Relaxed structures: R-3c RhF3(10-14) on Fm-3m SrF2(110)

2 cells of RhF3(10-14) on 3 of SrF2(110), with [20-2-1] along [1-1-2]; the film is strained by +3.4% and −1.5% in the plane and −1.4% along its normal. The learned potential PET-MAD placed the film on the substrate, for up to three pairs of terminations. DFT then relaxed up to 6 Å on each side of the interface, with the rest of the substrate held and the rest of the film rigid, and the same atoms of each slab alone.

The strained slab of R-3c RhF3(10-14) alone (108 F and 36 Rh atoms), relaxed in r2SCAN+rVV10:
144
Lattice="4.0827 5.7739 0 -8.1655 5.7739 0 0 0 38.4" pbc="T T F"
F -0.162 1.116 7.166
F -4.245 4.003 7.166
F 0.479 4.995 7.166
F -3.603 7.882 7.166
Rh -1.084 1.233 8.786
F -0.82 3.184 8.754
Rh -5.167 4.12 8.786
Rh 0.895 4.164 8.786
F 2.647 5.063 8.756
F -4.903 6.071 8.753
Rh -3.187 7.051 8.785
F -1.436 7.95 8.755
F -3.494 3.656 9.659
F -0.1 5.587 9.659
F -7.577 6.544 9.659
F -4.183 8.473 9.659
F 1.35 3.196 10.536
F -2.733 6.083 10.536
F 1.934 7.112 10.537
F -2.148 10.001 10.536
Rh -3.06 2.846 11.422
F -1.326 3.783 11.419
F 3.38 4.785 11.42
Rh -7.143 5.733 11.422
Rh -1.009 5.725 11.423
F -5.408 6.67 11.419
F -0.703 7.673 11.42
Rh -5.092 8.612 11.423
F 0.086 1.497 12.266
F -3.996 4.383 12.266
F 0.752 5.353 12.267
F -3.331 8.24 12.267
F -2.575 2.039 13.163
F -6.658 4.926 13.163
F -1.931 5.906 13.164
F -6.014 8.793 13.164
Rh -0.823 1.669 14.01
F -0.499 3.608 14.014
Rh -4.906 4.556 14.01
Rh 1.219 4.555 14.011
F 2.935 5.505 14.005
F -4.582 6.495 14.014
Rh -2.864 7.442 14.011
F -1.147 8.392 14.005
F -3.155 4.186 14.86
F 0.285 6.09 14.856
F -7.237 7.074 14.86
F -3.798 8.977 14.856
F -1.742 1.843 15.76
F 1.697 3.75 15.758
F -5.825 4.73 15.76
F -2.386 6.637 15.758
Rh -2.674 3.379 16.607
F -0.958 4.329 16.601
Rh -6.757 6.266 16.607
Rh -0.634 6.267 16.606
F -5.041 7.216 16.601
F -0.31 8.206 16.61
Rh -4.717 9.154 16.606
F -4.393 11.093 16.61
F 0.474 2.027 17.451
F -3.609 4.914 17.451
F 1.117 5.897 17.456
F -2.965 8.784 17.456
F -2.197 2.574 18.354
F -6.28 5.461 18.354
F -1.553 6.441 18.356
F -5.636 9.328 18.356
Rh -0.445 2.204 19.202
F -0.121 4.143 19.205
Rh -4.528 5.091 19.202
Rh 1.598 5.09 19.202
F 3.314 6.04 19.196
F -4.204 7.03 19.205
Rh -2.485 7.977 19.202
F -0.769 8.927 19.196
F 0.663 6.625 20.047
F -3.42 9.512 20.047
F -2.776 4.721 20.052
F -6.859 7.608 20.052
F 2.075 4.285 20.95
F -2.008 7.172 20.95
F -1.364 2.378 20.951
F -5.447 5.265 20.951
F -4.015 2.967 21.801
Rh -2.296 3.914 21.798
F -0.58 4.864 21.792
F -8.097 5.854 21.801
Rh -6.379 6.801 21.798
Rh -0.256 6.802 21.797
F -4.663 7.751 21.792
Rh -4.338 9.689 21.797
F 0.852 2.562 22.642
F -3.23 5.449 22.642
F 1.496 6.432 22.647
F -2.587 9.319 22.647
F -1.819 3.109 23.545
F -5.901 5.996 23.545
F -1.175 6.976 23.547
F -5.258 9.863 23.547
F -0.391 0.801 24.387
Rh -0.067 2.739 24.393
F -4.474 3.688 24.387
F 0.257 4.678 24.397
Rh -4.149 5.626 24.393
Rh 1.976 5.625 24.394
F -3.825 7.565 24.397
Rh -2.107 8.512 24.394
F -2.398 5.256 25.243
F 1.041 7.16 25.238
F -6.481 8.143 25.243
F -3.041 10.047 25.238
F -0.977 2.914 26.136
F 2.447 4.829 26.138
F -5.059 5.801 26.136
F -1.636 7.716 26.138
F 0.436 0.623 26.99
F -3.647 3.51 26.99
Rh -1.913 4.448 26.985
F -0.186 5.393 26.993
Rh -5.996 7.335 26.985
Rh 0.121 7.34 26.985
F -4.268 8.28 26.993
Rh -3.962 10.227 26.985
F 1.27 3.066 27.886
F -2.813 5.953 27.886
F 1.838 6.988 27.891
F -2.245 9.875 27.891
F -1.484 3.647 28.753
F -5.566 6.533 28.753
F -0.786 7.467 28.751
F -4.869 10.354 28.751
Rh 0.207 3.15 29.632
Rh -3.876 6.037 29.632
Rh 2.284 6.017 29.636
Rh -1.799 8.904 29.636
F -0.055 1.198 29.665
F -4.138 4.085 29.665
F 0.533 5.111 29.698
F -3.55 7.998 29.698
F -0.728 3.223 31.245
F -4.811 6.11 31.245
F 2.692 5.184 31.253
F -1.39 8.071 31.253
